Relaxed structures from a DFT study of these cases:
- the reaction N-H* + HfCp(NMe2)3 → N-Hf(C5H5)(NMe2)2* + HNMe2 (HfCp(NMe2)3 = (cyclopentadienyl)tris(dimethylamido)hafnium) at a full inhibitor layer of acetic acid (bound by AcOH + NH2* → C2H3O2* + NH3; 4.3 per nm²), less one molecule per cell, on amorphous Si3N4 with 4.3 NH2 and 4.3 NH per nm²
- (cyclopentadienyl)tris(dimethylamido)hafnium adsorbed on a full inhibitor layer of acetic acid (bound by AcOH + NH2* → C2H3O2* + NH3; 4.3 per nm²), less one molecule per cell, on amorphous Si3N4 with 4.3 NH2 and 4.3 NH per nm²
- the reaction [C2H3O2]* + HfCp(NMe2)3 → NMe2* + [C2H3O2]Hf(C5H5)(NMe2)2 (HfCp(NMe2)3 = (cyclopentadienyl)tris(dimethylamido)hafnium) at a full inhibitor layer of acetic acid (bound by AcOH + NH2* → C2H3O2* + NH3; 4.3 per nm²) on amorphous Si3N4 with 4.3 NH2 and 4.3 NH per nm²
- the reaction [C2H3O2]* + HfCp(NMe2)3 → NMe2* + [C2H3O2]Hf(C5H5)(NMe2)2 (HfCp(NMe2)3 = (cyclopentadienyl)tris(dimethylamido)hafnium) at a full inhibitor layer of acetic acid (bound by AcOH + NH2* → C2H3O2* + NH3; 4.3 per nm²), less one molecule per cell, on amorphous Si3N4 with 4.3 NH2 and 4.3 NH per nm²
- the reaction N-H* + HfCp(NMe2)3 → N-Hf(C5H5)(NMe2)2* + HNMe2 (HfCp(NMe2)3 = (cyclopentadienyl)tris(dimethylamido)hafnium) at a full inhibitor layer of acetic acid (bound by AcOH + NH2* → C2H3O2* + NH3; 4.3 per nm²) on amorphous Si3N4 with 4.3 NH2 and 4.3 NH per nm²
- (cyclopentadienyl)tris(dimethylamido)hafnium adsorbed on a full inhibitor layer of acetic acid (bound by AcOH + NH2* → C2H3O2* + NH3; 4.3 per nm²) on amorphous Si3N4 with 4.3 NH2 and 4.3 NH per nm²

They can include metastable forms and reference structures, such as a clean host or a free molecule. Learned potentials proposed many of the starting structures, and made any amorphous part.

A slab (C21H56HfN44O10Si31), relaxed in r2SCAN+rVV10 with the first 39 atoms held:
163
Lattice="10.7284 0 0 0.5929 10.8538 0 0 0 30" pbc="T T F"
H 2.188 4.547 6
H 5.754 2.33 6.18
H 10.494 4.261 6.169
H 3.997 7.335 6.398
H 6.981 8.052 6.418
H 3.483 2.948 6.589
H 6.258 10.457 6.727
H 5.228 4.859 6.786
Si 1.007 4.577 6.898
H 1.956 8.568 7.009
H 10.335 1.802 7.178
N 3.734 6.919 7.282
Si 5.192 1.868 7.478
N 3.711 2.662 7.536
N 8.811 6.255 7.483
H 2.967 10.382 7.474
N 5.474 0.144 7.553
H 8.732 0.884 7.606
H 11.187 8.916 7.608
N 0.959 6.191 7.706
Si 7.428 7.49 7.714
N 8.138 0.096 7.828
Si 4.791 5.75 7.882
Si 2.231 7.385 7.867
N 10.335 8.554 8.019
N 1.193 3.546 8.275
Si 10.277 6.88 8.401
N 3.258 10.443 8.433
Si 10.619 2.415 8.501
N 6.178 6.616 8.522
Si 6.697 0.455 8.707
N 6.376 2.136 8.839
Si 2.889 3.427 8.774
Si 9.291 9.658 8.783
Si 8.696 4.95 8.914
N 7.897 8.588 8.904
N 9.094 3.269 8.985
N 3.942 4.813 9.137
N 2.371 7.853 9.543
Si 2.26 0.792 9.616
N 0.538 1.147 9.577
Si 3.479 9.259 9.636
Si 7.491 3.038 9.839
N 9.798 5.961 9.791
N 7.271 4.747 9.885
N 3.08 2.262 9.985
N 4.975 8.628 10.003
Si 6.625 8.924 10.021
Si 6.414 6.203 10.216
N 7.104 10.529 10.341
N 9.646 10.52 10.308
Si 3.932 5.086 10.83
N 3.41 10.558 10.809
Si 10.521 0.258 10.903
Si 1.974 7.069 11.103
N 7.011 7.608 11.103
N 5.008 6.286 11.24
N 2.298 5.333 11.264
N 7.769 2.499 11.479
Si 10.036 5.747 11.457
Si 8.427 10.295 11.501
Si 3.667 2.451 11.596
N 4.664 3.791 11.63
Si 4.724 7.946 11.639
N 0.965 9.678 11.614
N 0.391 7.046 11.75
N 10.508 4.102 11.827
N 4.745 1.252 12.14
N 3.044 8.005 12.133
N 10.461 1.354 12.292
Si 9.417 2.757 12.272
Si 1.444 4.231 12.323
N 8.984 8.831 12.335
Si 4.364 10.71 12.264
Si 10.656 8.559 12.434
Si 6.432 1.703 12.493
N 2.218 2.695 12.545
N 8.719 6.012 12.516
Si 7.948 7.498 12.503
H 4.903 4.102 12.57
N 5.209 9.277 12.65
Si 2.143 9.362 12.849
N 7.28 0.279 12.859
Si 1.276 1.395 13.204
H 8.538 5.368 13.278
H 6.009 9.367 13.257
N 2.922 10.85 13.306
H 7.789 0.242 13.738
O 9.044 3.178 13.839
O 6.25 2.674 13.853
O 1.348 4.952 13.851
O 7.056 7.682 13.905
N 0.869 8.807 13.876
O 3.564 5.202 14.094
C 2.436 5.348 14.52
O 0.837 1.825 14.735
H 0.911 8.188 14.672
O 7.024 5.643 14.846
C 6.61 6.776 14.805
C 5.568 2.188 14.926
O 5.196 1.038 14.989
C 8.919 2.577 15.038
O 8.613 1.418 15.181
H 4.94 8.041 15.218
H 4.871 4.094 15.531
H 8.464 9.266 15.588
C 5.613 7.363 15.745
C 2.125 5.99 15.833
H 3.027 0.36 15.928
C 1.564 1.873 15.888
H 2.622 6.96 15.889
C 5.342 3.218 15.979
H 8.506 4.385 16.05
H 1.056 6.106 15.978
H 10.206 3.905 16.061
H 1.974 10.602 16.128
C 9.182 3.535 16.152
H 5.064 6.563 16.233
H 8.879 6.709 16.301
C 9.182 8.918 16.316
C 2.058 0.557 16.397
O 1.737 2.928 16.442
H 6.304 3.551 16.371
H 6.154 7.937 16.507
H 2.527 5.357 16.626
C 9.41 7.57 16.68
H 4.727 2.804 16.773
H 7.177 10.684 16.836
C 10.079 9.73 17.046
H 10.136 10.806 16.97
H 9.044 3.045 17.113
H 2.197 0.624 17.474
C 10.447 7.546 17.642
H 6.791 1.343 17.719
C 6.365 0.329 17.778
H 5.271 0.441 17.839
H 6.706 5.46 17.835
C 10.865 8.883 17.865
H 10.841 6.671 18.139
H 8.386 5.603 18.382
H 0.913 9.196 18.548
C 7.352 5.815 18.655
H 5.051 7.113 18.681
Hf 8.551 8.719 18.822
N 7.157 7.224 18.925
N 7.475 10.449 18.914
C 5.807 7.462 19.404
H 7.111 5.204 19.539
H 5.642 8.526 19.578
C 6.542 0.28 20.147
H 6.945 1.305 20.163
H 5.45 0.368 20.263
H 5.617 6.925 20.345
H 10.318 10.44 20.4
N 9.291 8.629 20.714
H 7.524 10.596 21.012
C 10.239 9.637 21.141
H 0.519 9.224 21.301
H 8.394 6.861 21.381
C 9.124 7.599 21.716
H 10.069 7.077 21.929
H 9.925 10.104 22.087
H 8.771 8.023 22.668

A slab (C21H56HfN44O10Si31), relaxed in r2SCAN+rVV10 with the first 39 atoms held:
163
Lattice="10.7284 0 0 0.5929 10.8538 0 0 0 30" pbc="T T F"
H 2.188 4.547 6
H 5.754 2.33 6.18
H 10.494 4.261 6.169
H 3.997 7.335 6.398
H 6.981 8.052 6.418
H 3.483 2.948 6.589
H 6.258 10.457 6.727
H 5.228 4.859 6.786
Si 1.007 4.577 6.898
H 1.956 8.568 7.009
H 10.335 1.802 7.178
N 3.734 6.919 7.282
Si 5.192 1.868 7.478
N 3.711 2.662 7.536
N 8.811 6.255 7.483
H 2.967 10.382 7.474
N 5.474 0.144 7.553
H 8.732 0.884 7.606
H 11.187 8.916 7.608
N 0.959 6.191 7.706
Si 7.428 7.49 7.714
N 8.138 0.096 7.828
Si 4.791 5.75 7.882
Si 2.231 7.385 7.867
N 10.335 8.554 8.019
N 1.193 3.546 8.275
Si 10.277 6.88 8.401
N 3.258 10.443 8.433
Si 10.619 2.415 8.501
N 6.178 6.616 8.522
Si 6.697 0.455 8.707
N 6.376 2.136 8.839
Si 2.889 3.427 8.774
Si 9.291 9.658 8.783
Si 8.696 4.95 8.914
N 7.897 8.588 8.904
N 9.094 3.269 8.985
N 3.942 4.813 9.137
N 2.371 7.853 9.543
Si 2.26 0.793 9.619
N 0.537 1.147 9.579
Si 3.479 9.26 9.636
Si 7.49 3.038 9.84
N 9.799 5.961 9.788
N 7.271 4.747 9.885
N 3.081 2.264 9.99
N 4.974 8.63 10.005
Si 6.626 8.924 10.022
Si 6.414 6.202 10.213
N 7.106 10.529 10.342
N 9.647 10.513 10.31
Si 3.935 5.084 10.832
N 3.41 10.557 10.811
Si 10.517 0.263 10.908
Si 1.978 7.066 11.102
N 7.015 7.604 11.093
N 5.009 6.286 11.239
N 2.304 5.333 11.273
N 7.766 2.499 11.479
Si 10.043 5.745 11.45
Si 8.429 10.287 11.503
Si 3.668 2.451 11.604
N 4.665 3.791 11.639
Si 4.723 7.944 11.638
N 0.958 9.687 11.631
N 0.394 7.046 11.742
N 10.519 4.099 11.805
N 3.044 8.002 12.133
N 4.745 1.251 12.152
N 10.458 1.361 12.296
Si 9.419 2.767 12.269
Si 1.444 4.23 12.326
N 8.979 8.822 12.343
Si 4.365 10.708 12.266
Si 10.654 8.552 12.433
Si 6.438 1.699 12.501
N 8.736 6.012 12.515
Si 7.942 7.485 12.496
N 2.218 2.694 12.553
H 4.91 4.103 12.577
N 5.217 9.277 12.642
Si 2.143 9.358 12.85
N 7.301 0.285 12.855
Si 1.273 1.395 13.209
H 8.493 5.33 13.225
H 5.964 9.333 13.317
N 2.921 10.846 13.309
H 7.737 0.178 13.763
O 9.052 3.249 13.815
O 6.245 2.651 13.87
O 1.326 4.949 13.857
O 7.025 7.629 13.884
N 0.875 8.776 13.882
O 3.538 5.177 14.163
C 2.4 5.328 14.559
H 0.974 8.067 14.594
O 0.823 1.81 14.739
O 6.883 5.524 14.664
C 6.586 6.689 14.756
O 5.32 0.95 15.02
C 5.629 2.12 14.958
C 8.921 2.709 15.043
O 8.587 1.566 15.229
H 5.045 8.005 15.422
H 8.02 9.31 15.367
H 4.888 3.996 15.611
C 5.76 7.293 15.84
H 2.901 0.244 15.894
C 1.54 1.847 15.901
C 2.066 5.961 15.875
H 9.619 9.871 15.889
C 5.382 3.121 16.034
H 10.27 4.013 16.008
H 8.597 4.584 15.974
H 0.994 6.097 16.002
H 2.59 6.915 15.958
C 9.227 3.704 16.111
H 8.865 7.03 16.143
C 8.591 9.679 16.231
H 1.832 10.605 16.209
C 1.983 0.519 16.421
O 1.745 2.902 16.444
H 6.339 3.463 16.432
H 5.252 6.509 16.396
H 6.435 7.849 16.504
H 8.173 10.648 16.513
H 2.43 5.305 16.666
H 4.778 2.669 16.817
H 10.332 7.729 16.831
C 9.267 7.53 17.041
H 5.72 10.475 17.05
H 9.069 3.261 17.092
N 8.567 8.75 17.348
H 2.195 0.594 17.485
H 9.214 6.828 17.876
H 10.131 0.867 17.996
C 5.758 10.373 18.126
H 10.7 9.961 18.211
H 5.09 8.276 18.491
C 10.01 0.059 18.736
H 5.902 1.521 18.76
C 5.435 9.22 18.887
C 5.569 0.529 19.029
Hf 7.931 9.539 19.117
H 0.117 0.141 19.448
N 8.728 0.156 19.417
H 8.775 2.271 19.452
H 6.846 6.82 19.881
C 8.657 1.411 20.132
C 5.493 0.003 20.342
H 8.313 5.931 20.302
C 5.634 9.522 20.253
N 8.497 8.034 20.367
C 7.719 6.827 20.54
H 7.708 1.521 20.653
H 9.46 1.489 20.879
H 10.323 7.158 20.972
H 5.487 8.846 21.082
H 10.255 8.93 21.073
C 9.676 8.016 21.209
H 5.741 0.522 21.256
H 7.36 6.709 21.575
H 9.412 7.935 22.275

A slab (C21H56HfN44O10Si31), relaxed in r2SCAN+rVV10 with the first 39 atoms held:
163
Lattice="10.7284 0 0 0.5929 10.8538 0 0 0 30" pbc="T T F"
H 2.188 4.547 6
H 5.754 2.33 6.18
H 10.494 4.261 6.169
H 3.997 7.335 6.398
H 6.981 8.052 6.418
H 3.483 2.948 6.589
H 6.258 10.457 6.727
H 5.228 4.859 6.786
Si 1.007 4.577 6.898
H 1.956 8.568 7.009
H 10.335 1.802 7.178
N 3.734 6.919 7.282
Si 5.192 1.868 7.478
N 3.711 2.662 7.536
N 8.811 6.255 7.483
H 2.967 10.382 7.474
N 5.474 0.144 7.553
H 8.732 0.884 7.606
H 11.187 8.916 7.608
N 0.959 6.191 7.706
Si 7.428 7.49 7.714
N 8.138 0.096 7.828
Si 4.791 5.75 7.882
Si 2.231 7.385 7.867
N 10.335 8.554 8.019
N 1.193 3.546 8.275
Si 10.277 6.88 8.401
N 3.258 10.443 8.433
Si 10.619 2.415 8.501
N 6.178 6.616 8.522
Si 6.697 0.455 8.707
N 6.376 2.136 8.839
Si 2.889 3.427 8.774
Si 9.291 9.658 8.783
Si 8.696 4.95 8.914
N 7.897 8.588 8.904
N 9.094 3.269 8.985
N 3.942 4.813 9.137
N 2.371 7.853 9.543
Si 2.26 0.793 9.616
N 0.538 1.147 9.578
Si 3.479 9.26 9.637
Si 7.49 3.038 9.839
N 9.798 5.962 9.791
N 7.272 4.747 9.887
N 3.081 2.263 9.988
N 4.974 8.627 10.004
Si 6.625 8.923 10.021
Si 6.414 6.203 10.214
N 7.104 10.529 10.342
N 9.646 10.519 10.307
Si 3.932 5.086 10.831
N 3.411 10.558 10.809
Si 10.521 0.258 10.903
Si 1.974 7.07 11.103
N 7.013 7.606 11.099
N 5.008 6.286 11.241
N 2.298 5.333 11.266
N 7.767 2.497 11.479
Si 10.036 5.747 11.455
Si 8.428 10.294 11.499
Si 3.666 2.451 11.6
N 4.663 3.791 11.634
Si 4.722 7.946 11.64
N 0.965 9.679 11.616
N 0.392 7.046 11.75
N 10.508 4.099 11.818
N 3.043 8.004 12.135
N 4.743 1.252 12.151
N 10.459 1.354 12.293
Si 9.417 2.758 12.27
Si 1.441 4.23 12.32
N 8.984 8.83 12.333
Si 4.362 10.708 12.265
Si 10.655 8.558 12.435
Si 6.434 1.702 12.495
N 2.216 2.695 12.547
N 8.723 6.012 12.515
Si 7.949 7.497 12.499
H 4.905 4.102 12.572
N 5.206 9.276 12.654
N 7.284 0.279 12.858
Si 2.142 9.363 12.851
Si 1.273 1.394 13.204
H 6.019 9.373 13.243
H 8.527 5.364 13.269
N 2.921 10.85 13.308
H 7.778 0.228 13.743
O 9.046 3.189 13.834
O 1.328 4.953 13.847
O 6.251 2.673 13.855
O 7.053 7.675 13.895
N 0.866 8.808 13.877
O 3.543 5.192 14.111
C 2.411 5.352 14.524
O 0.829 1.821 14.735
H 0.911 8.188 14.671
O 7.009 5.63 14.822
C 6.586 6.76 14.777
C 5.598 2.173 14.939
O 5.273 1.01 15.02
C 8.917 2.601 15.038
O 8.604 1.444 15.19
H 4.957 8.082 15.189
H 4.798 4.041 15.525
H 8.394 9.206 15.587
C 5.567 7.334 15.695
C 2.089 6.013 15.824
H 3.059 0.415 15.929
C 1.562 1.894 15.883
H 1.02 6.159 15.948
H 2.611 6.968 15.885
C 5.336 3.207 15.979
H 10.204 3.951 16.035
C 9.188 3.566 16.145
H 8.496 4.403 16.052
H 4.956 6.531 16.096
H 2.024 10.62 16.136
H 6.281 3.613 16.34
C 9.138 8.883 16.302
C 2.088 0.594 16.399
O 1.715 2.956 16.43
H 8.811 6.678 16.411
H 6.101 7.813 16.527
H 2.454 5.374 16.63
C 9.363 7.549 16.731
H 4.765 2.772 16.794
H 10.141 10.787 16.815
C 10.076 9.718 16.949
H 9.075 3.076 17.11
H 6.824 10.482 17.113
H 6.975 1.2 17.384
H 2.228 0.67 17.475
C 10.428 7.566 17.66
C 10.869 8.909 17.792
C 6.427 0.386 17.879
H 6.253 5.758 18.018
H 5.447 0.776 18.192
H 10.822 6.711 18.19
H 4.707 7.685 18.423
H 0.935 9.257 18.436
H 7.912 5.885 18.62
Hf 8.505 8.828 18.739
C 6.886 6.22 18.793
N 6.797 7.666 18.787
N 7.757 10.692 19
C 5.457 8.101 19.116
H 5.384 9.188 19.08
H 8.041 1.674 19.574
H 6.567 5.8 19.759
C 7.449 0.846 19.993
H 5.159 7.775 20.126
H 0.658 7.968 20.264
H 6.523 1.287 20.392
N 9.362 8.447 20.546
H 8.01 0.419 20.824
C 10.645 8.031 21.058
H 7.406 8.821 21.259
H 10.584 7.045 21.544
C 8.383 8.49 21.623
H 11.022 8.735 21.814
H 8.248 7.504 22.09
H 8.691 9.19 22.413

A slab (C10H33N41O10Si31), relaxed in r2SCAN+rVV10 with the first 39 atoms held:
125
Lattice="10.7284 0 0 0.5929 10.8538 0 0 0 25" pbc="T T F"
H 2.188 4.547 6
H 5.754 2.33 6.18
H 10.494 4.261 6.169
H 3.997 7.335 6.398
H 6.981 8.052 6.418
H 3.483 2.948 6.589
H 6.258 10.457 6.727
H 5.228 4.859 6.786
Si 1.007 4.577 6.898
H 1.956 8.568 7.009
H 10.335 1.802 7.179
N 3.734 6.919 7.282
Si 5.192 1.868 7.478
N 3.711 2.662 7.536
N 8.811 6.255 7.483
H 2.967 10.382 7.474
N 5.474 0.144 7.553
H 8.732 0.884 7.606
H 11.187 8.916 7.608
N 0.959 6.191 7.706
Si 7.428 7.49 7.714
N 8.138 0.096 7.828
Si 4.791 5.75 7.882
Si 2.231 7.385 7.867
N 10.335 8.554 8.019
N 1.193 3.546 8.275
Si 10.277 6.88 8.401
N 3.258 10.443 8.433
Si 10.619 2.415 8.501
N 6.178 6.616 8.522
Si 6.697 0.455 8.707
N 6.376 2.136 8.839
Si 2.889 3.427 8.774
Si 9.291 9.658 8.783
Si 8.696 4.95 8.914
N 7.897 8.588 8.904
N 9.094 3.269 8.985
N 3.942 4.813 9.137
N 2.371 7.853 9.543
Si 2.262 0.793 9.617
N 0.539 1.148 9.575
Si 3.481 9.26 9.636
Si 7.491 3.038 9.842
N 9.795 5.963 9.791
N 7.271 4.747 9.885
N 3.081 2.264 9.988
N 4.976 8.628 10.002
Si 6.627 8.925 10.022
Si 6.415 6.202 10.216
N 7.104 10.53 10.34
N 9.646 10.524 10.306
Si 3.934 5.084 10.831
N 3.412 10.558 10.809
Si 10.519 0.265 10.901
Si 1.978 7.065 11.101
N 7.01 7.608 11.103
N 5.008 6.285 11.24
N 2.302 5.331 11.272
N 7.768 2.5 11.483
Si 10.035 5.746 11.454
Si 8.427 10.297 11.5
Si 3.668 2.452 11.601
N 4.664 3.792 11.637
Si 4.728 7.946 11.637
N 0.965 9.686 11.614
N 0.394 7.043 11.744
N 10.509 4.102 11.823
N 4.745 1.254 12.15
N 3.047 8.003 12.13
N 10.463 1.358 12.29
Si 9.417 2.76 12.278
Si 1.442 4.231 12.328
N 8.989 8.83 12.325
Si 4.368 10.709 12.265
Si 10.659 8.557 12.421
Si 6.435 1.703 12.505
N 2.219 2.698 12.549
N 8.719 6.011 12.516
Si 7.951 7.5 12.501
H 4.904 4.101 12.577
N 5.213 9.277 12.645
Si 2.146 9.361 12.84
N 7.283 0.278 12.858
Si 1.278 1.395 13.201
H 8.573 5.387 13.303
H 5.993 9.352 13.28
N 2.923 10.847 13.305
H 7.767 0.216 13.75
O 9.058 3.18 13.846
O 6.256 2.671 13.864
O 1.319 4.948 13.859
O 7.061 7.686 13.899
N 0.876 8.783 13.871
O 3.526 5.212 14.168
C 2.385 5.344 14.563
H 0.978 8.073 14.581
O 0.845 1.806 14.736
C 6.669 6.816 14.858
O 5.245 1.022 15.027
C 5.61 2.173 14.959
C 8.949 2.559 15.043
O 7.144 5.715 14.976
H 4.734 7.616 15.088
O 8.631 1.403 15.17
H 4.901 4.064 15.595
C 5.601 7.407 15.719
H 2.842 0.147 15.915
C 1.6 1.837 15.873
C 2.036 5.97 15.879
C 5.413 3.2 16.02
H 0.963 6.106 15.995
H 2.559 6.922 15.977
H 10.298 3.812 16.073
H 8.631 4.381 16.082
H 5.941 8.362 16.125
C 9.258 3.493 16.166
H 1.741 10.634 16.245
C 1.946 0.497 16.435
O 1.907 2.891 16.366
H 6.384 3.554 16.368
H 5.329 6.717 16.511
H 2.393 5.307 16.667
H 4.839 2.773 16.837
H 9.104 2.994 17.119
H 2.163 0.592 17.496

A slab (C21H56HfN44O10Si31), relaxed in r2SCAN+rVV10 with the first 39 atoms held:
163
Lattice="10.7284 0 0 0.5929 10.8538 0 0 0 30" pbc="T T F"
H 2.188 4.547 6
H 5.754 2.33 6.18
H 10.494 4.261 6.169
H 3.997 7.335 6.398
H 6.981 8.052 6.417
H 3.483 2.948 6.589
H 6.258 10.457 6.727
H 5.228 4.859 6.786
Si 1.007 4.577 6.898
H 1.956 8.568 7.009
H 10.335 1.802 7.178
N 3.734 6.919 7.282
Si 5.192 1.868 7.478
N 3.711 2.662 7.536
N 8.811 6.255 7.483
H 2.967 10.382 7.474
N 5.474 0.144 7.553
H 8.732 0.884 7.606
H 11.187 8.916 7.608
N 0.959 6.191 7.706
Si 7.428 7.49 7.714
N 8.138 0.096 7.828
Si 4.791 5.75 7.882
Si 2.231 7.385 7.867
N 10.335 8.554 8.019
N 1.193 3.546 8.275
Si 10.277 6.88 8.401
N 3.258 10.443 8.433
Si 10.619 2.415 8.501
N 6.178 6.616 8.522
Si 6.697 0.455 8.707
N 6.376 2.136 8.839
Si 2.889 3.427 8.774
Si 9.291 9.658 8.783
Si 8.696 4.95 8.914
N 7.897 8.588 8.904
N 9.094 3.269 8.985
N 3.942 4.813 9.137
N 2.371 7.853 9.543
Si 2.247 0.792 9.611
N 0.526 1.128 9.577
Si 3.469 9.264 9.641
Si 7.482 3.04 9.833
N 9.807 5.973 9.793
N 7.274 4.751 9.893
N 3.083 2.255 9.975
N 4.967 8.645 10.019
Si 6.621 8.929 10.015
Si 6.414 6.212 10.214
N 7.122 10.527 10.342
N 9.667 10.453 10.319
Si 3.932 5.099 10.829
N 3.373 10.56 10.815
Si 10.533 0.206 10.919
Si 1.959 7.098 11.131
N 7.026 7.616 11.081
N 5.006 6.301 11.243
N 2.294 5.353 11.253
N 7.749 2.47 11.46
Si 10.045 5.758 11.459
Si 8.451 10.239 11.508
Si 3.677 2.451 11.578
N 4.67 3.793 11.619
Si 4.707 7.958 11.655
N 0.938 9.656 11.732
N 10.505 4.088 11.762
N 0.394 7.046 11.833
N 4.73 1.245 12.15
Si 9.411 2.748 12.225
N 3.033 8.018 12.173
N 10.452 1.35 12.263
Si 1.427 4.22 12.255
Si 4.328 10.711 12.267
N 8.981 8.798 12.425
Si 6.435 1.662 12.481
N 2.21 2.694 12.5
N 8.736 5.999 12.512
Si 7.934 7.464 12.493
H 4.929 4.098 12.556
Si 10.668 8.536 12.622
N 5.188 9.289 12.672
N 7.323 0.271 12.834
Si 2.109 9.354 12.977
H 8.383 5.264 13.114
Si 1.256 1.411 13.16
H 6.013 9.401 13.239
N 2.307 0.023 13.323
O 9.027 3.253 13.75
O 1.328 4.865 13.826
O 6.906 7.51 13.807
H 8.096 10.829 13.782
O 6.262 2.533 13.917
O 3.554 5.112 14.012
N 0.912 8.772 14.112
O 6.698 5.318 14.281
C 2.44 5.187 14.487
C 6.427 6.473 14.513
O 0.725 1.871 14.663
H 3.245 2.699 14.774
H 9.54 7.221 14.917
O 5.454 0.724 14.995
C 5.819 1.88 15.013
C 8.837 2.78 14.992
H 4.529 7.072 15.019
H 9.287 9.943 14.955
H 4.325 9.3 15.057
O 8.619 1.619 15.233
C 5.468 6.916 15.553
C 1.336 2.433 15.715
C 2.824 2.419 15.74
H 9.692 4.568 15.736
C 9.112 7.824 15.711
C 9.005 9.259 15.747
H 3.287 10.534 15.725
H 7.942 4.471 15.827
H 1.466 6.471 15.823
C 2.143 5.617 15.878
H 2.999 7.816 15.893
H 3.186 1.416 15.957
H 5.664 3.759 16.033
C 8.862 3.905 15.972
H 5.809 7.841 16.007
C 3.851 9.644 15.973
C 5.853 2.71 16.257
H 5.33 6.132 16.293
H 1.599 4.834 16.402
H 3.054 5.854 16.416
Hf 0.586 9.035 16.372
H 3.167 3.093 16.517
N 2.939 8.605 16.528
O 0.678 2.938 16.592
H 6.853 2.617 16.679
H 4.643 9.887 16.681
C 8.36 7.325 16.787
C 8.209 9.587 16.872
H 5.152 2.308 16.981
H 8.949 3.538 16.99
H 8.254 6.284 17.052
H 9.116 0.76 17.201
H 10.609 5.962 17.188
H 7.934 10.587 17.168
N 0.916 10.783 17.404
C 7.822 8.401 17.504
H 4.472 7.892 17.823
C 3.403 8.111 17.846
H 3.004 10.747 17.826
C 9.911 0.691 17.931
N 11.133 7.831 18.027
C 10.836 6.42 18.144
H 2.841 7.222 18.12
C 1.486 0.331 18.184
H 1.601 1.419 18.162
H 10.228 1.712 18.159
H 7.239 8.331 18.414
H 0.945 5.868 18.603
H 3.216 8.866 18.604
H 9.961 6.266 18.792
H 9.521 0.24 18.856
H 1.379 0.055 19.246
C 0.487 8.358 19.379
H 0.726 9.416 19.39
H 10.254 8.223 19.895
H 1.246 7.825 19.976

A slab (C19H49HfN43O10Si31), relaxed in r2SCAN+rVV10 with the first 39 atoms held:
153
Lattice="10.7284 0 0 0.5929 10.8538 0 0 0 30" pbc="T T F"
H 2.188 4.547 6
H 5.754 2.33 6.18
H 10.494 4.261 6.169
H 3.997 7.335 6.398
H 6.981 8.052 6.417
H 3.483 2.948 6.589
H 6.258 10.457 6.727
H 5.228 4.859 6.786
Si 1.007 4.577 6.898
H 1.956 8.568 7.009
H 10.335 1.802 7.178
N 3.734 6.919 7.282
Si 5.192 1.868 7.478
N 3.711 2.662 7.536
N 8.811 6.255 7.483
H 2.967 10.382 7.474
N 5.474 0.144 7.553
H 8.732 0.884 7.606
H 11.187 8.916 7.608
N 0.959 6.191 7.706
Si 7.428 7.49 7.714
N 8.138 0.096 7.828
Si 4.791 5.75 7.882
Si 2.231 7.385 7.867
N 10.335 8.554 8.019
N 1.193 3.546 8.275
Si 10.277 6.88 8.401
N 3.258 10.443 8.433
Si 10.619 2.415 8.501
N 6.178 6.616 8.522
Si 6.697 0.455 8.707
N 6.376 2.136 8.839
Si 2.889 3.427 8.774
Si 9.291 9.658 8.783
Si 8.696 4.95 8.914
N 7.897 8.588 8.904
N 9.094 3.269 8.985
N 3.942 4.813 9.137
N 2.371 7.853 9.543
Si 2.256 0.792 9.614
N 0.533 1.135 9.57
Si 3.473 9.261 9.639
Si 7.486 3.04 9.831
N 9.809 5.967 9.793
N 7.274 4.75 9.889
N 3.086 2.256 9.979
N 4.968 8.636 10.022
Si 6.622 8.923 10.023
Si 6.411 6.205 10.212
N 7.109 10.527 10.346
N 9.65 10.481 10.312
Si 3.934 5.088 10.831
N 3.4 10.56 10.813
Si 10.524 0.229 10.897
Si 1.963 7.082 11.12
N 7.028 7.601 11.083
N 5.005 6.293 11.239
N 2.298 5.343 11.26
N 7.767 2.488 11.458
Si 10.05 5.758 11.461
Si 8.436 10.261 11.506
Si 3.681 2.447 11.588
N 4.684 3.782 11.603
N 0.954 9.659 11.638
Si 4.698 7.945 11.653
N 10.523 4.101 11.796
N 0.395 7.052 11.813
N 4.743 1.247 12.168
Si 9.425 2.754 12.228
N 3.026 8.009 12.159
N 10.458 1.348 12.263
Si 1.449 4.228 12.304
Si 4.357 10.704 12.265
N 8.976 8.809 12.396
Si 6.448 1.681 12.48
N 2.22 2.685 12.517
H 4.948 4.089 12.539
N 8.746 6.012 12.526
Si 7.929 7.473 12.494
Si 10.661 8.564 12.538
N 5.221 9.277 12.643
N 7.32 0.279 12.842
Si 2.116 9.367 12.895
H 8.36 5.251 13.071
Si 1.264 1.402 13.176
N 2.322 0.002 13.315
H 5.89 9.302 13.396
H 7.751 0.192 13.753
O 9.032 3.247 13.759
O 6.281 2.608 13.867
O 1.409 4.849 13.882
O 6.999 7.56 13.898
O 3.651 4.988 13.983
N 0.874 8.846 14.006
O 6.658 5.375 14.278
C 2.571 5.012 14.539
O 0.729 1.851 14.677
C 6.641 6.513 14.675
H 9.804 6.594 14.894
C 5.855 2.032 15.017
C 8.858 2.729 14.984
O 5.609 0.852 15.113
H 3.346 2.237 15.096
H 8.446 8.926 15.146
O 8.597 1.568 15.182
H 3.049 9.483 15.426
H 3.855 7.918 15.462
H 2.953 0.642 15.659
C 1.391 2.107 15.833
H 5.016 3.808 15.788
H 8.277 4.587 15.794
C 9.688 7.182 15.794
C 2.815 1.695 15.883
H 9.991 4.233 15.904
C 8.983 8.409 15.925
C 9 3.801 16.011
C 2.414 5.244 15.989
C 5.703 3.027 16.12
H 2.193 6.309 16.125
C 6.261 6.888 16.072
C 3.401 8.687 16.101
Hf 0.637 8.957 16.14
H 6.14 7.959 16.2
H 6.65 3.519 16.311
H 5.351 6.353 16.341
H 1.6 4.665 16.41
H 3.344 5.01 16.5
O 0.847 2.735 16.705
H 7.062 6.548 16.734
H 4.188 9.152 16.71
H 3.232 1.944 16.852
N 2.319 8.166 16.919
H 5.349 2.533 17.018
H 8.882 3.407 17.016
H 9.045 0.688 17.124
C 10.266 6.891 17.052
H 10.879 6.035 17.284
C 9.104 8.844 17.26
N 0.848 10.702 17.269
H 8.666 9.737 17.668
C 9.881 0.63 17.813
H 3.524 6.759 17.941
H 2.874 10.405 17.856
H 10.206 1.656 18.013
C 9.915 7.922 17.954
C 2.777 7.539 18.132
C 1.942 10.824 18.229
H 1.526 1.027 18.465
H 1.942 7.082 18.664
H 9.539 0.206 18.774
H 3.244 8.274 18.802
H 10.219 7.998 18.988
H 1.703 10.32 19.181
